Relaxed point defects in Ga3NO3 (Imm2)

Each is one defect in a periodic cell, named by the atoms that it adds and removes. Nearby atoms may have rearranged, and its site needn't be the most stable one. Unless it was free, the lattice is the bulk crystal's, which may come from another functional.

Ga in place of one O atom (Ga37N12O35, charge +4, atomic moments summing to 0.6 μB), loosely relaxed in r2SCAN+rVV10:
84
Lattice="-5.8398 0 8.2741 -5.8398 0 -8.2741 -2.9199 -8.8486 -4.137" pbc="T T T"
Ga -7.401 -5.84 -10.312
N -8.63 -7.401 -10.153
O -7.437 -5.903 -8.266
Ga -8.939 -7.251 -8.207
O -7.371 -2.923 -8.197
Ga -5.976 0 -7.278
Ga -5.861 -5.885 -7.156
O -8.779 -7.5 -6.276
O -8.797 -4.335 -6.292
N -5.868 -7.467 -6.176
Ga -7.286 -2.991 -6.198
Ga -4.481 -3.01 -6.175
N -11.684 -7.467 -6.082
N -5.89 -4.317 -6.096
N -5.709 -1.448 -6.015
Ga -4.271 -0.001 -5.472
Ga -8.796 -5.885 -5.179
Ga -11.715 -7.36 -4.181
Ga -5.836 -7.338 -4.249
Ga -5.876 -4.451 -4.174
O -7.304 -2.98 -4.159
O -7.258 -5.938 -4.061
O -4.452 -5.926 -4.06
O -10.301 -2.949 -4.137
O -4.517 -2.946 -4.129
Ga -6.019 -1.598 -4.07
O -7.226 0 -4.065
O -10.321 -5.909 -4.039
Ga -2.941 -2.964 -3.019
Ga -8.799 -2.958 -2.944
O -5.839 -7.263 -2.154
O -5.877 -4.515 -2.155
O -11.712 -7.437 -2.099
Ga -7.393 -5.908 -2.056
Ga -4.365 -5.859 -2.061
O -11.694 -4.557 -2.113
O -5.859 -1.349 -2.139
Ga -10.145 0 -2.062
Ga -4.301 0 -2.075
Ga -1.562 0 -2.128
Ga -10.143 -5.842 -2.05
N -2.969 -4.532 -1.959
N -2.948 -1.382 -2.039
Ga -7.417 0 -2.048
N -8.875 -7.375 -1.949
N -8.752 -4.532 -1.948
N -8.764 -1.382 -1.945
Ga -11.672 -2.955 -1.048
Ga -5.876 -2.965 -1.042
Ga -2.916 -1.511 -0.112
O -4.215 0 -0.081
O -1.597 0 -0.064
Ga -8.71 -7.339 0.045
O -10.145 -5.895 -0.003
O -7.381 -5.901 0.001
O -4.384 -5.869 -0.022
Ga -8.774 -4.422 -0.029
Ga -2.956 -4.399 -0.036
Ga -8.795 -1.489 -0.044
O -10.18 0 0.019
O -10.161 -2.943 0.108
O -7.4 -2.941 0.098
O -4.337 -2.911 0.075
O -7.372 0 0.112
Ga -5.616 0 1.001
Ga -5.879 -5.891 1.193
O -8.752 -7.47 2.04
O -8.774 -4.292 2.024
O -2.919 -1.586 1.983
O -8.791 -1.413 2.038
Ga -7.223 -3.006 2.087
Ga -4.473 -2.941 2.081
N -5.832 -4.317 2.189
N -5.953 -1.474 2.188
Ga -7.477 0 2.437
Ga -8.753 -5.894 3.089
Ga -2.925 0 3.076
Ga -5.855 -4.427 4.108
O -7.225 -2.954 4.134
O -7.242 -5.907 4.246
Ga -5.79 -1.51 4.181
O -4.425 0 4.201
O -7.087 0 4.257
O -5.832 -1.38 6.176

Ga in place of one O atom (Ga37N12O35, charge -2, atomic moments summing to 0.8 μB), loosely relaxed in r2SCAN+rVV10:
84
Lattice="-5.8398 0 8.2741 -5.8398 0 -8.2741 -2.9199 -8.8486 -4.137" pbc="T T T"
Ga -7.387 -5.877 -10.33
N -8.756 -7.289 -10.205
Ga -8.683 -7.402 -8.315
O -7.301 -5.765 -8.328
O -7.386 -2.92 -8.228
Ga -5.859 -5.906 -7.111
Ga -5.859 -0.007 -7.08
O -8.774 -4.146 -6.28
Ga -13.103 -8.837 -6.169
Ga -7.222 -2.95 -6.224
Ga -4.465 -3.012 -6.218
N -11.767 -7.459 -6.082
N -5.8 -7.493 -6.126
N -5.854 -4.355 -6.092
N -5.837 -1.617 -6.141
Ga -8.778 -7.554 -5.979
Ga -8.752 -5.583 -5.01
O -4.271 -0.204 -4.313
Ga -5.888 -7.388 -4.201
Ga -11.643 -7.349 -4.176
Ga -5.797 -4.434 -4.161
O -7.265 -3.02 -4.158
O -4.401 -3.045 -4.188
Ga -5.836 -1.535 -4.238
O -7.338 -0.186 -4.19
O -4.44 -8.845 -4.134
O -4.435 -5.946 -4.079
O -10.286 -2.912 -4.116
O -10.381 -5.766 -3.96
O -7.133 -5.823 -3.967
Ga -8.749 -8.815 -2.963
Ga -8.757 -2.956 -2.964
Ga -2.918 -2.988 -2.989
Ga -4.148 -0.16 -2.379
O -5.757 -1.672 -2.314
Ga -7.497 -0.141 -2.242
O -5.831 -7.267 -2.129
O -11.712 -7.155 -2.099
O -5.818 -4.584 -2.124
O -11.701 -4.451 -2.128
Ga -1.502 -0.002 -2.055
N -8.761 -7.243 -1.954
Ga -10.16 -5.859 -2.022
Ga -7.36 -5.895 -2.032
Ga -4.307 -5.93 -2.043
N -2.94 -4.532 -1.97
N -2.832 -1.427 -1.967
N -8.75 -4.51 -1.945
N -8.828 -1.409 -1.915
Ga -5.814 -3.027 -1.081
Ga -11.698 -2.927 -1.048
Ga -8.761 -7.364 -0.046
O -10.145 -5.891 0.021
O -7.365 -5.898 0.023
O -4.379 -5.799 -0.028
Ga -8.745 -4.435 -0.035
Ga -2.938 -4.426 -0.044
O -10.155 -2.968 0.049
O -7.351 -2.96 0.039
O -4.307 -2.93 0.046
Ga -8.781 -1.473 -0.004
Ga -2.938 -1.45 -0.04
O -10.192 -0.005 0.025
O -7.381 -8.842 0.063
O -4.228 -0.009 0.169
O -7.616 -0.003 0.51
Ga -5.828 -5.887 1.188
O -8.777 -7.487 1.974
O -8.746 -4.376 1.971
Ga -7.201 -2.963 2.043
O -8.775 -1.748 1.987
O -2.927 -1.578 1.962
Ga -4.47 -2.906 2.052
N -5.827 -4.314 2.195
N -5.847 -1.559 2.173
Ga -8.613 -0.036 2.846
Ga -2.984 -0.021 3
Ga -8.76 -5.924 3.074
Ga -5.876 -4.377 4.121
O -7.229 -2.932 4.141
Ga -5.834 -1.462 4.084
O -7.247 -5.887 4.204
O -7.206 -0.001 4.157
O -5.835 -1.354 6.128

Ga in place of one N atom (Ga37N11O36, charge +2), loosely relaxed in r2SCAN+rVV10:
84
Lattice="-5.8398 0 8.2741 -5.8398 0 -8.2741 -2.9199 -8.8486 -4.137" pbc="T T T"
Ga -7.269 -5.796 -10.283
Ga -8.779 -8.048 -9.532
O -7.264 -5.62 -8.265
O -7.387 -2.885 -8.259
Ga -8.756 -6.726 -7.76
Ga -5.855 -0.227 -7.409
Ga -5.761 -5.887 -7.104
O -8.78 -4.34 -6.287
N -5.876 -7.492 -6.169
Ga -7.238 -3.009 -6.232
Ga -4.445 -2.999 -6.236
N -5.85 -1.657 -6.151
N -11.674 -7.468 -6.15
O -8.773 -7.412 -6.058
N -5.824 -4.352 -6.089
Ga -8.78 -5.794 -5.024
Ga -11.698 -7.395 -4.214
Ga -5.854 -7.382 -4.235
Ga -5.835 -4.449 -4.193
O -10.301 -2.957 -4.157
O -7.246 -3.01 -4.158
Ga -5.861 -1.611 -4.182
O -7.27 -0.132 -4.221
O -4.435 -0.149 -4.218
O -7.231 -8.828 -4.148
O -4.459 -3.012 -4.14
O -4.444 -5.96 -4.032
O -10.359 -5.893 -4.042
O -7.194 -5.902 -4.044
Ga -8.776 -2.96 -2.999
Ga -2.933 -2.981 -3.021
O -11.675 -4.5 -2.164
O -5.87 -4.487 -2.16
O -5.858 -1.327 -2.192
O -11.789 -7.278 -2.13
O -5.764 -7.267 -2.132
Ga -10.139 -5.9 -2.071
Ga -7.41 -5.901 -2.068
Ga -10.13 -0.012 -2.14
Ga -7.401 -0.003 -2.13
Ga -4.306 -0.03 -2.144
Ga -1.571 -0.033 -2.145
N -8.776 -7.287 -1.991
Ga -4.441 -5.793 -2.006
N -2.935 -4.62 -2.005
N -8.774 -4.525 -1.991
N -8.748 -1.386 -2.019
N -2.954 -1.422 -2.006
Ga -11.67 -2.933 -1.089
Ga -5.879 -2.908 -1.089
Ga -8.771 -7.379 -0.067
Ga -8.765 -4.439 -0.069
Ga -2.945 -4.226 -0.129
Ga -8.741 -1.499 -0.101
Ga -2.97 -1.424 -0.072
O -10.129 -0.051 -0.102
O -1.577 -0.021 -0.109
O -10.143 -5.91 -0.028
O -7.394 -5.909 -0.024
O -4.435 -5.634 0.016
O -10.149 -2.964 0.024
O -7.381 -2.965 0.027
O -4.342 -2.888 0.017
O -7.404 -0.004 -0.009
Ga -5.86 -0.007 1.133
Ga -5.939 -5.864 1.187
O -8.766 -1.629 1.935
O -2.941 -1.618 1.939
O -8.774 -7.493 1.966
O -8.762 -4.356 1.975
Ga -7.234 -2.951 2.041
Ga -4.493 -2.952 2.049
N -5.859 -1.573 2.149
N -5.877 -4.319 2.194
Ga -8.71 -0.076 3.015
Ga -2.997 -0.065 3.018
Ga -8.769 -5.931 3.073
Ga -5.869 -4.411 4.091
O -7.248 -2.96 4.137
Ga -5.847 -1.495 4.066
O -7.264 -5.952 4.245
O -7.224 -0.014 4.156
O -4.482 -0.007 4.158
O -5.847 -1.372 6.096

Ga in place of one N atom (Ga37N11O36, charge +4), loosely relaxed in r2SCAN+rVV10:
84
Lattice="-5.8398 0 8.2741 -5.8398 0 -8.2741 -2.9199 -8.8486 -4.137" pbc="T T T"
Ga -8.754 -8.246 -10.693
Ga -7.366 -5.895 -10.359
O -10.099 -8.767 -8.254
O -7.38 -5.899 -8.303
O -7.237 -2.853 -8.275
O -7.401 -8.777 -8.237
Ga -8.748 -7.283 -8.13
Ga -5.836 -1.265 -8.097
Ga -5.821 -5.845 -7.089
Ga -13.022 -8.802 -6.264
Ga -4.491 -8.789 -6.259
O -8.741 -4.289 -6.308
Ga -10.293 -8.827 -6.179
Ga -7.212 -8.809 -6.174
O -8.748 -7.443 -6.218
N -5.836 -1.388 -6.156
N -11.666 -7.452 -6.1
N -5.838 -7.418 -6.071
N -5.848 -4.232 -6.096
Ga -7.258 -2.905 -6.139
Ga -4.413 -2.934 -6.135
Ga -8.751 -5.85 -5.166
Ga -11.671 -7.363 -4.19
Ga -5.841 -7.317 -4.158
Ga -5.86 -4.367 -4.178
O -10.304 -8.82 -4.107
O -7.2 -8.793 -4.098
O -10.29 -5.899 -4.089
O -7.216 -5.834 -4.055
O -10.317 -2.932 -4.107
O -7.226 -2.861 -4.131
O -4.458 -2.881 -4.117
Ga -5.835 -1.431 -4.144
O -13.168 -8.827 -4.042
O -4.332 -8.81 -4.029
O -4.438 -5.862 -4.031
Ga -8.758 -8.828 -2.963
Ga -8.775 -2.909 -2.956
Ga -2.903 -2.921 -2.963
O -11.691 -4.678 -2.251
O -11.751 -7.293 -2.153
O -5.743 -7.221 -2.137
Ga -10.119 -5.931 -2.09
Ga -7.418 -5.843 -2.067
O -5.878 -4.451 -2.139
O -5.833 -1.303 -2.127
N -8.742 -7.263 -1.958
Ga -4.426 -5.717 -2.025
N -2.904 -4.557 -1.953
N -8.818 -4.477 -1.939
N -8.759 -1.337 -1.947
N -2.909 -1.342 -1.941
Ga -11.628 -3.181 -1.295
Ga -5.841 -8.827 -1.071
Ga -5.859 -2.878 -1.046
Ga -8.758 -7.355 -0.048
O -10.166 -5.873 0.005
O -7.361 -5.892 -0.01
O -4.279 -5.917 -0.041
Ga -8.743 -4.445 -0.026
Ga -2.902 -4.393 -0.028
O -4.285 -2.942 0.033
O -10.287 -2.817 0.029
Ga -8.691 -1.446 -0.038
Ga -2.989 -1.424 -0.032
O -7.396 -2.938 0.055
Ga -5.849 -5.896 1.153
O -8.763 -7.499 1.968
O -8.777 -4.312 1.978
O -8.773 -1.598 1.988
O -2.907 -1.57 1.976
N -5.836 -4.322 2.139
Ga -7.214 -2.949 2.053
Ga -4.471 -2.938 2.052
N -5.844 -1.572 2.135
Ga -8.778 -5.914 3.057
Ga -8.751 -0.014 3.069
Ga -5.835 -4.445 4.027
Ga -5.835 -1.474 4.037
O -7.268 -5.939 4.2
O -7.204 -2.946 4.179
O -7.217 -0.017 4.189
O -4.457 -0.013 4.182
O -5.832 -1.379 6.315

Ga in place of one N atom (Ga37N11O36, charge -2), loosely relaxed in r2SCAN+rVV10:
84
Lattice="-5.8398 0 8.2741 -5.8398 0 -8.2741 -2.9199 -8.8486 -4.137" pbc="T T T"
Ga -8.596 -7.415 -10.288
Ga -7.373 -5.574 -10.314
O -7.358 -2.891 -8.211
Ga -8.789 -7.165 -8.098
O -7.371 -5.659 -8.111
Ga -5.837 -0.326 -7.347
Ga -5.819 -5.905 -7.092
Ga -4.486 -8.836 -6.254
O -8.766 -7.458 -6.203
O -8.779 -4.255 -6.22
Ga -7.22 -3.02 -6.197
Ga -4.448 -3.028 -6.217
N -11.669 -7.493 -6.111
N -5.855 -7.466 -6.1
N -5.826 -4.369 -6.091
N -5.844 -1.719 -6.142
Ga -8.748 -5.856 -5.174
Ga -5.836 -1.421 -4.256
O -7.246 -8.841 -4.155
Ga -11.726 -7.405 -4.184
Ga -5.801 -7.377 -4.171
Ga -5.835 -4.418 -4.19
O -4.464 -2.967 -4.157
O -10.295 -5.877 -4.111
O -7.218 -5.891 -4.082
O -4.468 -5.867 -4.145
O -7.214 -2.987 -4.133
O -10.296 -2.935 -4.14
O -7.328 -0.158 -4.041
O -4.34 -0.194 -4.026
Ga -8.767 -8.843 -2.997
Ga -8.745 -2.992 -3.003
Ga -2.955 -2.84 -3.029
O -11.456 -7.398 -2.264
O -5.933 -7.324 -2.188
O -11.645 -4.473 -2.177
O -5.836 -1.368 -2.155
Ga -10.119 -5.964 -2.109
Ga -7.369 -5.939 -2.081
O -5.849 -4.518 -2.138
Ga -7.393 -0.059 -2.082
Ga -10.105 -0.046 -2.129
Ga -4.293 -0.007 -2.08
N -8.726 -7.294 -1.973
Ga -4.293 -5.723 -2.01
N -8.759 -4.564 -1.989
N -8.753 -1.446 -1.993
N -2.917 -1.353 -1.963
N -2.966 -4.293 -1.906
Ga -11.682 -2.926 -1.076
Ga -5.84 -2.925 -1.081
Ga -8.764 -7.394 -0.063
Ga -8.77 -4.469 -0.073
Ga -8.728 -1.529 -0.085
Ga -2.948 -1.457 -0.065
O -10.108 -0.138 -0.139
O -7.341 -0.06 -0.055
O -1.569 -0.064 -0.097
O -10.157 -5.928 -0.017
O -7.381 -5.918 0.019
Ga -2.946 -4.326 0.006
O -10.152 -3 0.026
O -7.368 -2.991 0.029
O -4.361 -5.69 0.144
O -4.343 -2.87 0.074
Ga -5.885 -5.877 1.222
O -8.761 -4.345 1.949
O -8.766 -1.639 1.936
O -8.762 -7.507 1.962
Ga -7.233 -2.942 2.047
O -2.927 -1.588 1.967
Ga -4.474 -2.896 2.067
N -5.844 -4.274 2.157
N -5.868 -1.551 2.166
Ga -8.807 -0.013 3.005
Ga -2.908 -0.009 3.04
Ga -8.766 -5.929 3.056
O -7.183 -5.838 4.048
Ga -5.822 -4.407 4.048
O -7.247 -2.933 4.121
Ga -5.869 -1.472 4.079
O -7.238 -0.003 4.169
O -4.464 -0.017 4.176
O -5.847 -1.375 6.097

Ga in place of one N atom (Ga37N11O36, charge +3, atomic moments summing to 0.8 μB), loosely relaxed in r2SCAN+rVV10:
84
Lattice="-5.8398 0 8.2741 -5.8398 0 -8.2741 -2.9199 -8.8486 -4.137" pbc="T T T"
Ga -7.289 -5.816 -10.313
Ga -8.766 -8.233 -9.706
O -7.323 -5.743 -8.266
O -7.366 -2.893 -8.245
Ga -8.777 -6.892 -7.853
Ga -5.852 -0.395 -7.624
Ga -5.783 -5.865 -7.099
O -8.775 -4.323 -6.293
Ga -7.257 -2.96 -6.207
Ga -4.427 -2.964 -6.215
N -11.668 -7.464 -6.143
N -5.879 -7.466 -6.146
O -8.774 -7.431 -6.112
N -5.839 -4.286 -6.11
N -5.847 -1.533 -6.109
Ga -8.782 -5.801 -5.069
Ga -11.679 -7.378 -4.215
Ga -5.871 -7.367 -4.216
Ga -5.842 -4.437 -4.204
O -7.24 -2.967 -4.156
O -7.24 -0.051 -4.196
O -4.458 -0.068 -4.188
O -10.315 -8.846 -4.139
O -7.235 -8.831 -4.141
O -10.343 -5.891 -4.051
O -7.207 -5.88 -4.058
O -10.306 -2.955 -4.148
O -4.466 -2.977 -4.141
Ga -5.857 -1.6 -4.088
O -4.449 -5.936 -4.043
Ga -8.784 -2.959 -2.993
Ga -2.927 -2.981 -3.009
O -11.682 -4.524 -2.16
O -5.873 -4.485 -2.159
Ga -10.116 -0.003 -2.157
Ga -1.587 -0.01 -2.16
O -11.79 -7.279 -2.141
O -5.753 -7.263 -2.147
Ga -10.139 -5.898 -2.071
Ga -7.417 -5.885 -2.068
O -5.856 -1.33 -2.148
Ga -7.4 -0.002 -2.078
Ga -4.31 -0.01 -2.088
N -8.772 -7.278 -1.981
Ga -4.438 -5.784 -2.027
N -2.932 -4.614 -1.983
N -8.783 -4.512 -1.972
N -8.741 -1.382 -2.021
N -2.962 -1.408 -2.011
Ga -11.664 -2.959 -1.111
Ga -5.877 -2.925 -1.063
Ga -8.77 -7.366 -0.058
Ga -8.775 -4.433 -0.051
Ga -2.92 -4.282 -0.084
Ga -8.717 -1.499 -0.101
Ga -2.992 -1.453 -0.082
O -10.1 -0.044 -0.113
O -1.604 -0.026 -0.119
O -10.156 -5.897 -0.016
O -7.389 -5.901 -0.02
O -4.386 -5.75 0.004
O -7.386 -2.961 0.043
O -10.166 -2.924 0.044
O -4.33 -2.927 0.027
Ga -5.925 -5.871 1.181
Ga -5.858 -0.002 1.151
O -2.926 -1.602 1.946
O -8.773 -7.494 1.972
O -8.771 -4.341 1.984
O -8.774 -1.61 1.953
Ga -7.232 -2.953 2.052
Ga -4.493 -2.953 2.056
N -5.87 -4.325 2.186
N -5.858 -1.576 2.155
Ga -8.705 -0.052 3.029
Ga -2.994 -0.041 3.026
Ga -8.768 -5.926 3.064
Ga -5.863 -4.414 4.087
O -7.244 -2.963 4.145
Ga -5.846 -1.493 4.074
O -7.266 -5.955 4.238
O -7.221 -0.008 4.161
O -4.478 -0.003 4.158
O -5.849 -1.363 6.123

Ga in place of one N atom (Ga37N11O36, charge +1, atomic moments summing to 0.7 μB), loosely relaxed in r2SCAN+rVV10:
84
Lattice="-5.8398 0 8.2741 -5.8398 0 -8.2741 -2.9199 -8.8486 -4.137" pbc="T T T"
Ga -7.278 -5.815 -10.277
Ga -8.777 -8 -9.565
O -7.384 -2.879 -8.26
O -7.263 -5.611 -8.25
Ga -8.765 -6.726 -7.771
Ga -5.849 -0.225 -7.405
Ga -5.762 -5.889 -7.098
O -8.781 -4.319 -6.296
N -5.874 -7.494 -6.162
Ga -7.239 -3.006 -6.231
Ga -4.443 -2.998 -6.234
N -5.85 -1.661 -6.151
N -11.675 -7.471 -6.147
O -8.774 -7.423 -6.067
N -5.823 -4.351 -6.086
Ga -8.78 -5.791 -5.038
O -7.236 -8.832 -4.154
Ga -11.696 -7.396 -4.21
Ga -5.854 -7.382 -4.225
Ga -5.831 -4.453 -4.187
O -10.301 -2.956 -4.153
O -7.244 -3.01 -4.156
Ga -5.861 -1.601 -4.183
O -7.262 -0.131 -4.21
O -4.445 -0.145 -4.202
O -4.458 -3.01 -4.139
O -4.442 -5.956 -4.038
O -10.36 -5.893 -4.046
O -7.195 -5.901 -4.05
Ga -8.773 -2.965 -2.999
Ga -2.934 -2.982 -3.016
O -11.682 -4.502 -2.163
O -5.862 -4.497 -2.159
O -5.858 -1.334 -2.191
O -11.761 -7.268 -2.141
O -5.794 -7.265 -2.145
Ga -10.144 -5.905 -2.074
Ga -7.404 -5.906 -2.073
Ga -10.13 -0.015 -2.143
Ga -7.393 -0.005 -2.135
Ga -4.313 -0.028 -2.147
Ga -1.569 -0.032 -2.146
N -8.776 -7.286 -1.99
Ga -4.43 -5.819 -1.998
N -2.934 -4.614 -1.999
N -8.774 -4.531 -1.989
N -8.746 -1.388 -2.02
N -2.954 -1.418 -2.006
Ga -11.67 -2.933 -1.09
Ga -5.879 -2.914 -1.092
Ga -8.772 -7.385 -0.068
Ga -8.766 -4.441 -0.066
Ga -2.942 -4.223 -0.123
Ga -8.739 -1.502 -0.101
Ga -2.969 -1.423 -0.071
O -10.126 -0.057 -0.111
O -1.574 -0.023 -0.112
O -10.142 -5.911 -0.023
O -7.397 -5.911 -0.02
O -4.44 -5.617 0.035
O -10.147 -2.967 0.025
O -7.383 -2.97 0.031
O -4.343 -2.882 0.017
O -7.4 -0.01 -0.014
Ga -5.859 -0.006 1.132
Ga -5.941 -5.865 1.192
O -8.767 -1.637 1.933
O -2.94 -1.624 1.937
O -8.772 -7.497 1.963
O -8.762 -4.354 1.975
Ga -7.237 -2.951 2.043
Ga -4.49 -2.952 2.049
N -5.86 -1.574 2.149
N -5.88 -4.318 2.198
Ga -8.728 -0.068 3.011
Ga -2.986 -0.058 3.013
Ga -8.771 -5.933 3.071
Ga -5.87 -4.412 4.097
O -7.25 -2.958 4.139
Ga -5.848 -1.492 4.067
O -7.263 -5.949 4.239
O -7.229 -0.016 4.155
O -4.481 -0.01 4.158
O -5.846 -1.37 6.093

Ga in place of one N atom (Ga37N11O36, charge -1, atomic moments summing to 0.8 μB), loosely relaxed in r2SCAN+rVV10:
84
Lattice="-5.8398 0 8.2741 -5.8398 0 -8.2741 -2.9199 -8.8486 -4.137" pbc="T T T"
Ga -8.654 -7.435 -10.358
Ga -7.288 -5.668 -10.24
O -7.362 -2.911 -8.23
Ga -8.812 -7.173 -8.122
O -7.359 -5.71 -8.12
Ga -5.853 -0.364 -7.417
Ga -5.801 -5.905 -7.08
O -8.767 -7.451 -6.231
O -8.774 -4.258 -6.236
Ga -7.22 -3.009 -6.204
Ga -4.439 -3.017 -6.213
N -11.673 -7.487 -6.104
N -5.849 -7.479 -6.106
N -5.822 -4.358 -6.088
N -5.834 -1.695 -6.141
Ga -8.751 -5.855 -5.181
O -7.245 -8.839 -4.161
Ga -11.711 -7.396 -4.179
Ga -5.814 -7.373 -4.186
Ga -5.831 -4.415 -4.189
Ga -5.835 -1.433 -4.24
O -10.286 -5.876 -4.107
O -7.223 -5.883 -4.09
O -4.461 -5.877 -4.109
O -7.21 -2.965 -4.142
O -4.46 -2.955 -4.148
O -10.295 -2.944 -4.134
O -7.267 -0.068 -4.056
O -4.411 -0.07 -4.072
Ga -8.763 -8.844 -2.993
Ga -8.743 -2.98 -3.004
Ga -2.943 -2.912 -3.013
O -11.485 -7.35 -2.231
O -5.925 -7.277 -2.182
O -11.638 -4.49 -2.162
O -5.837 -1.356 -2.16
Ga -10.101 -5.955 -2.112
Ga -7.39 -5.925 -2.09
O -5.87 -4.491 -2.139
Ga -10.105 -0.04 -2.134
Ga -7.391 -0.038 -2.081
Ga -4.299 -0.006 -2.097
Ga -1.574 -0.016 -2.134
N -8.726 -7.298 -1.967
Ga -4.392 -5.742 -1.957
N -8.759 -4.547 -1.982
N -8.737 -1.429 -2.007
N -2.947 -1.382 -1.998
N -2.944 -4.411 -1.914
Ga -5.815 -8.843 -1.1
Ga -11.671 -2.935 -1.078
Ga -5.851 -2.907 -1.075
Ga -8.759 -7.388 -0.054
Ga -8.767 -4.464 -0.059
Ga -8.721 -1.525 -0.095
Ga -2.969 -1.47 -0.085
O -10.094 -0.142 -0.141
O -1.594 -0.093 -0.127
O -10.149 -5.921 -0.011
O -7.38 -5.908 0.013
Ga -2.933 -4.344 0.005
O -10.144 -2.991 0.03
O -7.369 -2.98 0.04
O -7.348 -0.04 -0.043
O -4.372 -5.71 0.144
O -4.337 -2.895 0.063
Ga -5.901 -5.874 1.232
O -8.763 -7.505 1.973
O -8.755 -4.339 1.969
O -8.767 -1.621 1.952
O -2.92 -1.578 1.964
Ga -7.232 -2.936 2.06
Ga -4.472 -2.899 2.073
N -5.846 -4.276 2.164
N -5.86 -1.553 2.165
Ga -8.785 -0.009 3.017
Ga -8.76 -5.926 3.07
O -7.19 -5.855 4.098
Ga -5.833 -4.413 4.056
O -7.238 -2.944 4.137
Ga -5.854 -1.476 4.077
O -7.234 -0.008 4.167
O -4.451 -0.013 4.169
O -5.844 -1.382 6.098
